Relaxed structures: R-3 La4Ti3O12(10-14) on Cmcm Ta3N5(110)

1 cell of La4Ti3O12(10-14) on 1 of Ta3N5(110), with [1-210] along [1-10]; the film is strained by −1.4% and −4.9% in the plane and +2.4% along its normal. The learned potential PET-MAD placed the film on the substrate, for up to three pairs of terminations. DFT then relaxed up to 6 Å on each side of the interface, with the rest of the substrate held and the rest of the film rigid, and the same atoms of each slab alone.

The strained slab of R-3 La4Ti3O12(10-14) alone (20 La, 60 O and 15 Ti atoms), relaxed in r2SCAN+rVV10:
95
Lattice="5.4743 0 0 0 10.272 0 0 0 34.56" pbc="T T F"
O 1.587 6.979 6.947
O 4.82 8.543 7.151
La 3.697 6.532 7.558
Ti 1.025 8.303 8.06
O 1.288 10.235 8.36
O 2.974 2.063 8.494
La 3.977 9.989 8.765
O 2.721 8.044 9.041
O 2.697 5.232 9.291
Ti 1.477 1.548 9.416
O 5.242 5.445 9.473
O 0.03 8.11 9.607
O 1.033 3.228 10.144
La 4.068 3.342 10.13
O 5.2 1.015 10.352
Ti 1.305 5.167 10.421
O 2.434 1.102 10.898
La 4.038 6.836 11.155
O 3.74 9.204 11.293
O 1.64 6.722 11.407
La 1.288 9.051 11.45
O 2.74 4.441 11.884
Ti 4.057 0.525 12.147
O 5.437 4.832 12.168
O 4.333 2.465 12.552
La 1.301 2.404 12.738
O 0.154 0.225 13.006
O 5.254 7.819 13.143
Ti 4.026 4.204 13.315
O 2.804 0.577 13.502
O 2.439 8.173 13.607
La 1.279 6.024 13.921
O 3.707 5.931 14.09
O 2.54 3.598 14.4
Ti 4.023 7.851 14.502
O 5.262 3.948 14.819
O 0.942 1.662 15.224
La 1.297 9.573 15.158
La 4.019 1.545 15.434
O 4.374 9.455 15.374
O 0.059 7.174 15.781
Ti 1.292 3.267 16.091
O 2.775 7.522 16.198
O 1.609 5.188 16.523
La 4.038 5.089 16.673
O 2.879 2.943 16.988
O 2.512 0.269 17.095
Ti 1.289 6.916 17.278
O 0.067 3.289 17.465
O 5.176 0.613 17.57
La 4.016 8.736 17.884
O 0.969 8.643 18.053
O 5.277 6.31 18.363
Ti 1.285 0.291 18.465
O 2.525 6.66 18.782
La 4.034 2.013 19.122
O 3.679 4.374 19.188
O 1.637 1.895 19.337
La 1.282 4.257 19.397
O 2.796 9.886 19.744
Ti 4.03 5.979 20.054
O 0.038 10.234 20.162
O 4.346 7.9 20.487
La 1.301 7.801 20.636
O 0.141 5.656 20.951
O 5.249 2.981 21.059
Ti 4.026 9.628 21.241
O 2.804 6.001 21.428
O 2.439 3.325 21.533
La 1.278 1.163 21.816
O 3.717 1.089 22.022
Ti 3.997 3.025 22.421
O 2.613 8.991 22.376
O 5.314 9.396 22.675
La 1.291 4.783 23.088
O 0.93 7.109 23.134
O 4.324 4.628 23.259
La 4.008 6.993 23.388
O 0.171 2.471 23.65
Ti 1.27 8.663 24.134
O 2.883 2.542 24.21
La 3.985 0.213 24.428
O 1.558 0.334 24.397
O 2.535 5.704 24.926
Ti 1.113 2.014 25.133
O 2.814 8.383 25.061
O 5.36 8.606 25.27
O 5.322 5.799 25.533
La 4.088 3.854 25.785
O 5.097 1.48 26.06
O 1.294 3.597 26.2
Ti 1.572 5.526 26.49
La 4.414 7.312 27.014
O 3.245 5.292 27.39
O 1.018 6.861 27.612

The interface (20 La, 70 N, 60 O, 42 Ta and 15 Ti atoms), relaxed in r2SCAN+rVV10:
207
Lattice="5.4743 0 0 0 10.272 0 0 0 60.48" pbc="T T F"
N 0.017 5.902 7.5
N 0.022 9.509 7.502
N 0.725 2.568 7.804
Ta 0.86 7.705 8.036
Ta 1.366 0.642 8.222
Ta 1.364 4.5 8.221
N 2.422 6.398 8.344
N 2.427 9.009 8.339
N 3.302 1.212 8.703
N 3.303 3.927 8.699
Ta 4.069 5.758 8.979
Ta 4.071 9.65 8.981
Ta 4.644 2.568 9.256
N 5.16 7.705 9.528
N 0.367 0.751 9.79
N 0.366 4.384 9.789
N 3.914 5.898 11.094
N 3.913 9.512 11.094
N 4.569 2.568 11.35
Ta 4.955 7.702 11.554
Ta 0.092 0.607 11.782
Ta 0.092 4.526 11.782
N 0.919 6.36 12.135
N 0.922 9.046 12.135
N 1.83 1.224 12.402
N 1.83 3.912 12.402
Ta 2.659 5.753 12.716
Ta 2.659 9.655 12.716
Ta 3.265 2.568 12.945
N 3.649 7.704 13.09
N 4.333 0.757 13.349
N 4.333 4.379 13.349
N 2.53 5.893 14.738
N 2.53 9.515 14.738
N 3.214 2.568 14.996
Ta 3.597 7.704 15.141
Ta 4.203 0.617 15.371
Ta 4.203 4.519 15.371
N 5.033 6.36 15.684
N 5.033 9.048 15.684
N 0.459 1.224 16.025
N 0.459 3.912 16.025
Ta 1.289 5.753 16.339
Ta 1.289 9.655 16.339
Ta 1.895 2.568 16.568
N 2.278 7.704 16.713
N 2.962 0.757 16.972
N 2.962 4.379 16.972
N 1.159 5.893 18.361
N 1.159 9.515 18.361
N 1.843 2.568 18.62
Ta 2.226 7.704 18.765
Ta 2.832 0.617 18.994
Ta 2.832 4.519 18.994
N 3.662 6.36 19.308
N 3.662 9.048 19.308
N 4.563 1.224 19.649
N 4.563 3.912 19.649
Ta 5.392 5.753 19.963
Ta 5.392 9.655 19.963
Ta 0.524 2.568 20.192
N 0.907 7.704 20.337
N 1.591 0.757 20.596
N 1.591 4.379 20.596
N 5.263 5.893 21.984
N 5.263 9.515 21.984
N 0.472 2.568 22.243
Ta 0.856 7.704 22.388
Ta 1.462 0.617 22.617
Ta 1.462 4.519 22.617
N 2.291 6.36 22.931
N 2.291 9.048 22.931
N 3.192 1.224 23.272
N 3.192 3.912 23.272
Ta 4.021 5.753 23.586
Ta 4.021 9.655 23.586
Ta 4.627 2.568 23.815
N 5.011 7.704 23.96
N 0.221 0.757 24.219
N 0.221 4.379 24.219
N 3.892 5.893 25.608
N 3.892 9.515 25.608
N 4.576 2.568 25.866
Ta 4.959 7.704 26.012
Ta 0.091 0.617 26.241
Ta 0.091 4.519 26.241
N 0.92 6.364 26.549
N 0.92 9.048 26.549
N 1.819 1.221 26.883
N 1.816 3.924 26.901
Ta 2.65 5.765 27.191
Ta 2.654 9.643 27.206
Ta 3.246 2.548 27.434
N 3.638 7.723 27.596
N 4.322 0.741 27.845
N 4.314 4.365 27.82
N 2.535 5.916 29.224
N 2.484 9.53 29.233
N 3.156 2.543 29.462
Ta 3.56 7.74 29.683
Ta 4.159 4.584 29.808
Ta 4.198 0.635 29.878
N 5.07 6.382 30.052
N 4.967 9.077 30.344
N 0.462 1.272 30.478
N 0.375 3.96 30.707
Ta 1.326 5.807 30.83
Ta 1.319 9.681 30.86
Ta 1.965 2.496 31.105
N 2.195 7.758 31.251
N 2.955 4.341 31.431
N 2.934 0.751 31.483
O 0.712 5.999 32.705
La 4.872 3.967 32.928
O 0.957 9.621 32.903
O 1.462 2.415 33.145
Ti 0.911 7.731 33.425
La 3.503 9.785 33.684
O 4.472 1.742 33.938
O 4.912 7.966 34.39
Ti 0.729 1.455 34.65
O 2.135 7.899 34.706
O 4.753 4.901 34.988
O 2.187 4.981 35.065
O 2.186 0.532 35.391
La 3.378 2.925 35.731
O 0.923 2.84 35.789
Ti 0.746 4.837 36.104
O 5.041 0.746 36.297
La 3.501 6.559 36.333
O 0.464 6.501 36.809
La 0.814 8.803 36.802
O 3.751 8.828 36.763
O 4.762 4.155 37.444
Ti 3.581 0.147 37.592
O 2.023 4.455 37.691
O 3.186 2.114 37.968
La 0.717 2.042 38.234
O 1.891 10.204 38.34
O 2.265 7.49 38.643
Ti 3.485 3.87 38.814
O 4.708 0.243 39
O 5.073 7.839 39.106
La 0.758 5.69 39.419
O 3.805 5.597 39.589
O 4.972 3.264 39.899
Ti 3.489 7.517 40
O 2.25 3.614 40.318
O 1.096 1.328 40.723
La 0.741 9.239 40.657
La 3.492 1.211 40.932
O 3.138 9.12 40.873
O 1.979 6.84 41.279
Ti 0.745 2.933 41.589
O 4.736 7.188 41.697
O 0.429 4.854 42.022
La 3.474 4.755 42.172
O 4.633 2.609 42.486
O 5 10.207 42.594
Ti 0.748 6.582 42.777
O 1.971 2.955 42.964
O 2.336 0.279 43.069
La 3.495 8.402 43.382
O 1.068 8.309 43.552
O 2.235 5.976 43.862
Ti 0.752 10.229 43.964
O 4.987 6.326 44.281
La 3.478 1.679 44.62
O 3.833 4.04 44.686
O 0.401 1.56 44.836
La 0.755 3.923 44.896
O 4.716 9.552 45.242
Ti 3.482 5.645 45.553
O 1.999 9.9 45.66
O 3.166 7.566 45.985
La 0.737 7.467 46.135
O 1.896 5.322 46.45
O 2.263 2.647 46.557
Ti 3.485 9.294 46.74
O 4.708 5.667 46.927
O 5.073 2.991 47.032
La 0.777 0.895 47.353
O 3.789 0.748 47.567
O 4.911 8.607 47.87
Ti 3.496 2.7 47.959
O 2.24 8.979 48.144
La 0.738 4.402 48.533
O 1.1 6.718 48.7
O 3.201 4.349 48.759
La 3.498 6.677 49.181
O 2.107 2.145 49.404
Ti 0.779 8.428 49.353
O 0.538 0.086 49.608
O 4.785 2.385 49.645
La 3.491 0.001 50.019
O 4.963 5.259 50.562
O 4.867 8.225 50.638
O 2.062 8.359 50.737
Ti 0.705 1.555 50.954
O 2.319 5.478 51.04
La 3.415 3.424 51.153
O 2.088 0.737 51.798
Ti 0.756 5.291 51.846
O 4.894 0.703 51.917
O 0.86 3.358 51.891
La 0.687 8.837 52.442
O 0.525 6.625 53.04

The strained slab of R-3 La4Ti3O12(10-14) alone (20 La, 60 O and 15 Ti atoms), relaxed in r2SCAN+rVV10:
95
Lattice="5.4743 0 0 0 10.272 0 0 0 33.6" pbc="T T F"
O 0.962 6.52 6.534
La 0.789 4.27 7.137
O 2.056 2.203 7.643
O 0.693 9.798 7.643
Ti 0.758 7.866 7.716
O 4.856 2.109 7.762
La 3.553 9.738 8.444
Ti 0.783 1.316 8.602
O 4.68 7.703 8.552
O 4.878 4.814 8.834
O 2.1 4.945 8.944
O 2.017 7.893 9.011
La 3.466 2.9 9.557
O 2.173 0.519 9.934
O 0.922 2.814 9.929
O 4.88 0.721 10.161
Ti 0.706 4.743 10.197
La 3.462 6.485 10.415
O 3.748 8.816 10.824
O 0.4 6.445 10.863
La 0.749 8.768 11.038
O 4.724 4.196 11.434
Ti 3.467 0.188 11.638
O 2.05 4.534 11.694
O 3.19 2.138 12.01
La 0.713 2.017 12.22
O 1.907 10.175 12.561
O 2.253 7.472 12.654
Ti 3.478 3.868 12.833
O 4.701 0.241 13.02
O 5.066 7.837 13.125
La 0.751 5.688 13.439
O 3.798 5.595 13.608
O 4.965 3.262 13.918
Ti 3.482 7.515 14.02
O 2.243 3.612 14.338
O 1.089 1.326 14.743
La 0.734 9.237 14.677
O 3.131 9.119 14.892
La 3.485 1.209 14.952
O 1.972 6.838 15.299
Ti 0.738 2.931 15.609
O 4.729 7.186 15.717
O 0.422 4.852 16.042
La 3.467 4.753 16.191
O 4.626 2.608 16.506
O 4.993 10.205 16.614
Ti 0.741 6.58 16.797
O 1.964 2.953 16.983
O 2.329 0.277 17.088
La 3.488 8.4 17.402
O 1.061 8.307 17.572
O 2.228 5.974 17.882
Ti 0.745 10.227 17.983
O 4.98 6.324 18.301
La 3.471 1.677 18.64
O 3.826 4.038 18.706
O 0.394 1.559 18.856
La 0.748 3.921 18.915
O 4.709 9.55 19.262
Ti 3.475 5.643 19.572
O 1.992 9.898 19.68
O 3.159 7.564 20.005
La 0.73 7.465 20.155
O 1.889 5.32 20.469
O 2.256 2.645 20.577
Ti 3.478 9.292 20.76
O 4.701 5.665 20.947
O 5.066 2.989 21.052
La 0.77 0.893 21.373
O 3.782 0.746 21.586
O 4.904 8.605 21.89
Ti 3.489 2.698 21.978
O 2.233 8.978 22.164
La 0.732 4.4 22.553
O 1.093 6.716 22.72
O 3.194 4.347 22.779
La 3.491 6.675 23.201
O 2.1 2.143 23.423
Ti 0.772 8.426 23.372
O 0.531 0.084 23.628
O 4.779 2.383 23.664
La 3.484 0 24.039
O 4.956 5.257 24.582
O 4.86 8.223 24.657
O 2.055 8.357 24.757
Ti 0.698 1.553 24.973
O 2.312 5.476 25.06
La 3.408 3.422 25.172
O 2.081 0.735 25.817
O 4.887 0.701 25.936
O 0.853 3.356 25.91
Ti 0.749 5.289 25.866
La 0.68 8.835 26.462
O 0.518 6.623 27.059
